Relaxed crystal structures

Sr2NiO3Cl (P4/nmm), relaxed in r2SCAN+U:
{"group": "P4/nmm", "origin": 2, "cell": {"a": 3.857, "c": 14.491}, "sites": [["Sr", "2c", 0.75, 0.75, 0.0949], ["Sr", "2c", 0.75, 0.75, 0.339], ["Ni", "2c", 0.25, 0.25, 0.2064], ["O", "4f", 0.25, 0.75, 0.2254], ["O", "2c", 0.25, 0.25, 0.0743], ["Cl", "2c", 0.25, 0.25, 0.4211]]}

Sr2NiTaO6 (I4/m), relaxed in r2SCAN+U:
{"group": "I4/m", "cell": {"a": 5.437, "c": 8.165}, "sites": [["Ni", "2a", 0, 0, 0], ["Ta", "2b", 0, 0, 0.5], ["Sr", "4d", 0, 0.5, 0.25], ["O", "4e", 0, 0, 0.2585], ["O", "8h", 0.2121, 0.2785, 0]]}

Na4NiSbO6 (C2), relaxed in r2SCAN+U:
{"group": "C2", "cell": {"a": 5.43, "b": 9.156, "c": 5.702, "beta": 109.43}, "sites": [["Sb", "2a", 0, 0, 0], ["Ni", "2a", 0, 0.3358, 0], ["Na", "2a", 0, 0.6715, 0], ["Na", "2b", 0, 0.1863, 0.5], ["Na", "2b", 0, 0.5141, 0.5], ["Na", "2b", 0, 0.831, 0.5], ["O", "4c", 0.2508, 0.9837, 0.8032], ["O", "4c", 0.258, 0.3592, 0.779], ["O", "4c", 0.3075, 0.6736, 0.7976]]}

Na4NiTaO6 (C2), relaxed in r2SCAN+U:
{"group": "C2", "cell": {"a": 5.441, "b": 9.175, "c": 5.706, "beta": 109.72}, "sites": [["Ta", "2a", 0, 0, 0], ["Ni", "2a", 0, 0.3381, 0], ["Na", "2a", 0, 0.673, 0], ["Na", "2b", 0, 0.1894, 0.5], ["Na", "2b", 0, 0.5183, 0.5], ["Na", "2b", 0, 0.8346, 0.5], ["O", "4c", 0.2503, 0.9857, 0.8054], ["O", "4c", 0.2618, 0.3644, 0.7773], ["O", "4c", 0.309, 0.6776, 0.7972]]}

Na4BiNiO6 (C2), relaxed in r2SCAN+U:
{"group": "C2", "cell": {"a": 5.535, "b": 9.349, "c": 5.751, "beta": 109.34}, "sites": [["Bi", "2a", 0, 0, 0], ["Ni", "2a", 0, 0.3362, 0], ["Na", "2a", 0, 0.6712, 0], ["Na", "2b", 0, 0.1877, 0.5], ["Na", "2b", 0, 0.5124, 0.5], ["Na", "2b", 0, 0.8313, 0.5], ["O", "4c", 0.2652, 0.9809, 0.798], ["O", "4c", 0.2495, 0.3538, 0.7732], ["O", "4c", 0.3036, 0.6822, 0.7941]]}

Li4NiSbO6 (C2), relaxed in r2SCAN+U:
{"group": "C2", "cell": {"a": 5.148, "b": 8.712, "c": 5.15, "beta": 110.32}, "sites": [["Sb", "2a", 0, 0, 0], ["Ni", "2a", 0, 0.3362, 0], ["Li", "2a", 0, 0.6691, 0], ["Li", "2b", 0, 0.1966, 0.5], ["Li", "2b", 0, 0.5011, 0.5], ["Li", "2b", 0, 0.8285, 0.5], ["O", "4c", 0.2562, 0.9912, 0.7824], ["O", "4c", 0.256, 0.3473, 0.7568], ["O", "4c", 0.2849, 0.674, 0.7715]]}
